Relaxed surfaces of YRhP (P213)

Miller indices refer to the conventional cell with roughly a = 6.1 Å. A slab's termination, or an adsorbate's site, needn't be the most stable one. Unless it was free, the lattice is the bulk crystal's, which may come from another functional.

A (110) slab with C added as an adsorbate (1 C, 8 P, 8 Rh and 8 Y atoms), relaxed in RPBE with the first 13 atoms held:
25
Lattice="6.169 0 0 0 8.7243 0 0 0 23.2994" pbc="T T F"
Y 3.663 6.398 6.625
P 4.199 3.747 7.067
Y 2.52 1.471 7.301
Rh 0.443 7.168 7.315
P 5.015 0.021 7.473
Rh 5.722 2.144 7.769
Rh 2.621 4.244 8.737
P 2.002 6.456 8.831
Y 5.676 5.046 9.242
Rh 3.574 8.115 9.204
P 1.075 2.662 9.385
Y 0.504 8.648 10
Y 3.588 2.257 10.8
P 4.185 8.228 11.43
Rh 0.444 2.866 11.55
Y 2.545 5.872 11.542
P 4.968 4.448 12.015
Rh 5.683 6.615 12.131
Rh 2.542 8.678 12.935
P 1.916 2.108 13.165
Y 5.565 0.784 13.665
Rh 3.724 3.415 13.695
P 1.074 7.12 13.796
Y 0.587 4.383 14.277
C 4.999 2.941 14.88

A (110) slab with C added as an adsorbate (1 C, 8 P, 8 Rh and 8 Y atoms), relaxed in RPBE with the first 13 atoms held:
25
Lattice="6.169 0 0 0 8.7243 0 0 0 23.2994" pbc="T T F"
Y 3.663 6.398 6.625
P 4.199 3.747 7.067
Y 2.52 1.471 7.301
Rh 0.443 7.168 7.315
P 5.015 0.021 7.473
Rh 5.722 2.144 7.769
Rh 2.621 4.244 8.737
P 2.002 6.456 8.831
Y 5.676 5.046 9.242
Rh 3.574 8.115 9.204
P 1.075 2.662 9.385
Y 0.504 8.648 10
Y 3.588 2.257 10.8
Y 2.683 5.87 11.497
P 4.173 8.251 11.461
Rh 0.586 2.679 11.653
P 5.183 4.43 11.986
Rh 5.887 6.705 12.158
Rh 2.038 0.069 12.614
Y 5.543 0.861 13.438
P 2.035 2.197 13.508
Rh 3.476 3.975 13.589
P 1.39 6.92 13.85
C 2.457 5.544 14.082
Y 0.403 4.358 14.322

A (110) slab with C added as an adsorbate (1 C, 8 P, 8 Rh and 8 Y atoms), relaxed in RPBE with the first 13 atoms held:
25
Lattice="6.169 0 0 0 8.7243 0 0 0 23.2994" pbc="T T F"
Y 3.663 6.398 6.625
P 4.199 3.747 7.067
Y 2.52 1.471 7.301
Rh 0.443 7.168 7.315
P 5.015 0.021 7.473
Rh 5.722 2.144 7.769
Rh 2.621 4.244 8.737
P 2.002 6.456 8.831
Y 5.676 5.046 9.242
Rh 3.574 8.115 9.204
P 1.075 2.662 9.385
Y 0.504 8.648 10
Y 3.588 2.257 10.8
Y 2.746 5.813 11.485
P 4.056 8.305 11.51
Rh 0.632 2.798 11.634
P 5.259 4.54 11.958
Rh 5.791 6.818 12.26
Rh 1.999 8.581 12.831
C 1.506 6.621 13.308
Y 5.329 1.109 13.5
P 1.999 2.148 13.489
Rh 3.794 3.581 13.451
Y 0.761 4.556 14.18
P 0.499 7.523 14.466

A (110) slab (8 P, 8 Rh and 8 Y atoms), relaxed in RPBE with the first 13 atoms held:
24
Lattice="6.169 0 0 0 8.7243 0 0 0 23.2994" pbc="T T F"
Y 3.663 6.398 6.625
P 4.199 3.747 7.067
Y 2.52 1.471 7.301
Rh 0.443 7.168 7.315
P 5.015 0.021 7.473
Rh 5.722 2.144 7.769
Rh 2.621 4.244 8.737
P 2.002 6.456 8.831
Y 5.676 5.046 9.242
Rh 3.574 8.115 9.204
P 1.075 2.662 9.385
Y 0.504 8.648 10
Y 3.588 2.257 10.8
P 4.159 8.247 11.415
Rh 0.491 2.789 11.596
Y 2.595 5.862 11.56
P 5.089 4.45 11.968
Rh 5.706 6.664 12.061
Rh 2.635 0.041 13.031
P 1.932 2.165 13.328
Y 5.608 0.71 13.498
Rh 3.531 3.743 13.481
P 1.114 7.158 13.736
Y 0.573 4.507 14.178
